Relaxed structures from a DFT study of the reaction W(CO)5* → W(CO)4* + CO* (further dissociation; following W(CO)6 → W(CO)5* + CO*; the grafted W is bonded to four Ru of the surface) on bare Ru(0001)

They can include metastable forms and reference structures, such as a clean host or a free molecule. Learned potentials proposed many of the starting structures, and made any amorphous part.

A slab (C6O6Ru64W), relaxed in r2SCAN+rVV10 with the first 32 atoms held:
77
Lattice="10.788 0 0 -5.394 9.3427 0 0 0 25" pbc="T T F"
Ru 0 1.557 6
Ru 2.697 1.557 6
Ru 5.394 1.557 6
Ru 8.091 1.557 6
Ru -1.348 3.893 6
Ru 1.348 3.893 6
Ru 4.045 3.893 6
Ru 6.743 3.893 6
Ru -2.697 6.228 6
Ru 0 6.228 6
Ru 2.697 6.228 6
Ru 5.394 6.228 6
Ru -4.045 8.564 6
Ru -1.348 8.564 6
Ru 1.348 8.564 6
Ru 4.045 8.564 6
Ru 1.348 0.779 8.126
Ru 4.045 0.779 8.126
Ru 6.743 0.779 8.126
Ru 9.44 0.779 8.126
Ru 0 3.114 8.126
Ru 2.697 3.114 8.126
Ru 5.394 3.114 8.126
Ru 8.091 3.114 8.126
Ru -1.348 5.45 8.126
Ru 1.348 5.45 8.126
Ru 4.045 5.45 8.126
Ru 6.743 5.45 8.126
Ru -2.697 7.786 8.126
Ru 0 7.786 8.126
Ru 2.697 7.786 8.126
Ru 5.394 7.786 8.126
Ru -0.016 1.545 10.221
Ru 2.699 1.565 10.231
Ru 1.354 3.906 10.218
Ru 6.748 3.897 10.247
Ru -2.709 6.232 10.246
Ru -4.05 8.558 10.24
Ru 1.339 8.571 10.24
Ru 4.053 8.569 10.241
Ru 5.399 1.562 10.278
Ru 8.093 1.552 10.253
Ru -1.351 3.893 10.253
Ru 4.053 3.898 10.269
Ru 0.012 6.24 10.259
Ru 2.69 6.224 10.256
Ru 5.375 6.241 10.262
Ru -1.36 8.57 10.254
Ru 4.057 0.784 12.297
Ru 6.731 0.798 12.302
Ru 9.429 0.819 12.314
Ru 0.077 3.084 12.281
Ru 2.705 3.125 12.293
Ru 5.379 3.096 12.299
Ru 1.309 5.41 12.336
Ru 4.022 5.434 12.293
Ru -1.329 5.541 12.318
Ru 6.685 5.469 12.331
Ru -2.684 7.778 12.285
Ru -0.023 7.816 12.295
Ru 5.4 7.792 12.291
Ru 1.342 0.766 12.422
Ru 8.084 3.105 12.416
Ru 2.693 7.795 12.43
C 7.864 4.397 14.07
C 1.349 0.567 14.29
C 2.669 7.726 14.306
W -0.908 3.894 14.433
O 6.871 5.004 14.455
C 0.951 3.665 15.265
C -0.864 5.682 15.339
O 1.343 0.439 15.433
O 2.646 7.677 15.455
O 1.961 3.56 15.797
O -0.863 6.711 15.847
C 9.086 2.857 15.988
O 8.611 2.253 16.834

A slab (C6O6Ru64W), relaxed in r2SCAN+rVV10 with the first 32 atoms held:
77
Lattice="10.788 0 0 -5.394 9.3427 0 0 0 25" pbc="T T F"
Ru 0 1.557 6
Ru 2.697 1.557 6
Ru 5.394 1.557 6
Ru 8.091 1.557 6
Ru -1.348 3.893 6
Ru 1.348 3.893 6
Ru 4.045 3.893 6
Ru 6.743 3.893 6
Ru -2.697 6.228 6
Ru 0 6.228 6
Ru 2.697 6.228 6
Ru 5.394 6.228 6
Ru -4.045 8.564 6
Ru -1.348 8.564 6
Ru 1.348 8.564 6
Ru 4.045 8.564 6
Ru 1.348 0.779 8.126
Ru 4.045 0.779 8.126
Ru 6.743 0.779 8.126
Ru 9.44 0.779 8.126
Ru 0 3.114 8.126
Ru 2.697 3.114 8.126
Ru 5.394 3.114 8.126
Ru 8.091 3.114 8.126
Ru -1.348 5.45 8.126
Ru 1.348 5.45 8.126
Ru 4.045 5.45 8.126
Ru 6.743 5.45 8.126
Ru -2.697 7.786 8.126
Ru 0 7.786 8.126
Ru 2.697 7.786 8.126
Ru 5.394 7.786 8.126
Ru -0.004 1.545 10.217
Ru 8.089 1.561 10.243
Ru -1.364 3.901 10.233
Ru 1.356 3.9 10.235
Ru -2.716 6.229 10.225
Ru 0.024 6.235 10.244
Ru 2.693 6.22 10.237
Ru 1.34 8.565 10.243
Ru 4.042 8.563 10.246
Ru 2.697 1.555 10.255
Ru 5.403 1.558 10.261
Ru 4.049 3.899 10.266
Ru 6.754 3.886 10.267
Ru 5.383 6.23 10.264
Ru -4.042 8.564 10.263
Ru -1.353 8.559 10.253
Ru 1.372 0.772 12.28
Ru 4.053 0.783 12.3
Ru 6.712 0.767 12.294
Ru 9.453 0.777 12.317
Ru 0.018 3.108 12.303
Ru 2.718 3.108 12.293
Ru 4.017 5.449 12.298
Ru -1.333 5.521 12.301
Ru -2.706 7.774 12.293
Ru -0.012 7.803 12.295
Ru 5.417 7.772 12.291
Ru 5.348 3.086 12.358
Ru 8.089 3.137 12.439
Ru 1.311 5.391 12.356
Ru 6.71 5.505 12.354
Ru 2.686 7.777 12.419
C 6.763 3.829 13.781
C -0.728 2.362 14.132
C 2.717 7.841 14.299
O 9.801 1.202 14.438
W -0.536 4.391 14.508
O 6.544 3.997 14.935
C -1.478 6.111 15.03
O -2.071 7.021 15.417
O 2.738 7.909 15.444
C 1.176 4.79 15.45
O 2.176 4.965 15.992
C -1.319 3.792 16.275
O -1.773 3.432 17.257

A slab (C6O6Ru64W), relaxed in r2SCAN+rVV10 with the first 32 atoms held:
77
Lattice="10.788 0 0 -5.394 9.3427 0 0 0 25" pbc="T T F"
Ru 0 1.557 6
Ru 2.697 1.557 6
Ru 5.394 1.557 6
Ru 8.091 1.557 6
Ru -1.348 3.893 6
Ru 1.348 3.893 6
Ru 4.045 3.893 6
Ru 6.743 3.893 6
Ru -2.697 6.228 6
Ru 0 6.228 6
Ru 2.697 6.228 6
Ru 5.394 6.228 6
Ru -4.045 8.564 6
Ru -1.348 8.564 6
Ru 1.348 8.564 6
Ru 4.045 8.564 6
Ru 1.348 0.779 8.126
Ru 4.045 0.779 8.126
Ru 6.743 0.779 8.126
Ru 9.44 0.779 8.126
Ru 0 3.114 8.126
Ru 2.697 3.114 8.126
Ru 5.394 3.114 8.126
Ru 8.091 3.114 8.126
Ru -1.348 5.45 8.126
Ru 1.348 5.45 8.126
Ru 4.045 5.45 8.126
Ru 6.743 5.45 8.126
Ru -2.697 7.786 8.126
Ru 0 7.786 8.126
Ru 2.697 7.786 8.126
Ru 5.394 7.786 8.126
Ru -0.017 1.537 10.232
Ru -1.35 3.897 10.245
Ru 1.356 3.914 10.223
Ru 6.739 3.903 10.238
Ru -2.705 6.232 10.241
Ru 5.376 6.237 10.243
Ru -4.038 8.568 10.239
Ru 1.338 8.571 10.244
Ru 4.038 8.573 10.242
Ru 2.69 1.567 10.251
Ru 5.393 1.563 10.265
Ru 8.091 1.55 10.258
Ru 4.044 3.894 10.263
Ru -0.001 6.233 10.259
Ru 2.703 6.229 10.253
Ru -1.351 8.563 10.265
Ru 1.357 0.795 12.285
Ru 4.036 0.781 12.298
Ru 6.712 0.798 12.303
Ru 9.427 0.843 12.335
Ru 0.093 3.068 12.289
Ru 2.693 3.131 12.288
Ru 5.378 3.102 12.287
Ru 1.33 5.432 12.313
Ru 4.021 5.428 12.298
Ru -1.328 5.5 12.345
Ru 6.695 5.456 12.318
Ru -2.667 7.799 12.29
Ru -0.039 7.798 12.298
Ru 8.043 3.089 12.366
Ru 2.66 7.803 12.421
Ru 5.416 7.825 12.415
C 7.865 4.467 14.104
C 2.456 7.782 14.29
C 5.585 7.946 14.284
W -1.091 3.566 14.437
O 6.895 5.121 14.454
C 0.704 2.881 15.171
O 2.335 7.766 15.434
O 5.684 8.018 15.426
O 1.67 2.523 15.677
C -0.842 5.158 15.65
C 8.773 2.366 15.777
O -0.72 6.088 16.306
O 8.217 1.671 16.495

A slab (C6O6Ru64W), relaxed in r2SCAN+rVV10 with the first 32 atoms held:
77
Lattice="10.788 0 0 -5.394 9.3427 0 0 0 25" pbc="T T F"
Ru 0 1.557 6
Ru 2.697 1.557 6
Ru 5.394 1.557 6
Ru 8.091 1.557 6
Ru -1.348 3.893 6
Ru 1.348 3.893 6
Ru 4.045 3.893 6
Ru 6.743 3.893 6
Ru -2.697 6.228 6
Ru 0 6.228 6
Ru 2.697 6.228 6
Ru 5.394 6.228 6
Ru -4.045 8.564 6
Ru -1.348 8.564 6
Ru 1.348 8.564 6
Ru 4.045 8.564 6
Ru 1.348 0.779 8.126
Ru 4.045 0.779 8.126
Ru 6.743 0.779 8.126
Ru 9.44 0.779 8.126
Ru 0 3.114 8.126
Ru 2.697 3.114 8.126
Ru 5.394 3.114 8.126
Ru 8.091 3.114 8.126
Ru -1.348 5.45 8.126
Ru 1.348 5.45 8.126
Ru 4.045 5.45 8.126
Ru 6.743 5.45 8.126
Ru -2.697 7.786 8.126
Ru 0 7.786 8.126
Ru 2.697 7.786 8.126
Ru 5.394 7.786 8.126
Ru -0.015 1.545 10.221
Ru 2.698 1.565 10.231
Ru 1.355 3.906 10.218
Ru 6.748 3.897 10.247
Ru -2.708 6.231 10.246
Ru -4.05 8.558 10.24
Ru 1.34 8.571 10.24
Ru 4.053 8.569 10.241
Ru 5.399 1.561 10.278
Ru 8.092 1.552 10.253
Ru -1.351 3.893 10.253
Ru 4.053 3.898 10.269
Ru 0.012 6.239 10.259
Ru 2.69 6.224 10.255
Ru 5.375 6.241 10.261
Ru -1.359 8.57 10.254
Ru 4.058 0.784 12.296
Ru 6.73 0.797 12.302
Ru 9.429 0.82 12.315
Ru 0.078 3.083 12.282
Ru 2.705 3.125 12.293
Ru 5.379 3.096 12.299
Ru 1.31 5.411 12.335
Ru 4.021 5.433 12.293
Ru -1.329 5.541 12.32
Ru 6.686 5.469 12.331
Ru -2.682 7.778 12.285
Ru -0.024 7.816 12.295
Ru 5.4 7.792 12.291
Ru 1.342 0.765 12.421
Ru 8.082 3.104 12.413
Ru 2.694 7.794 12.43
C 7.872 4.413 14.07
C 1.346 0.551 14.287
C 2.676 7.733 14.306
W -0.911 3.886 14.431
O 6.878 5.02 14.455
C 0.947 3.636 15.264
O 1.337 0.412 15.43
C -0.856 5.662 15.366
O 2.656 7.688 15.456
O 1.956 3.522 15.797
O -0.85 6.686 15.882
C 9.075 2.822 15.963
O 8.595 2.199 16.793
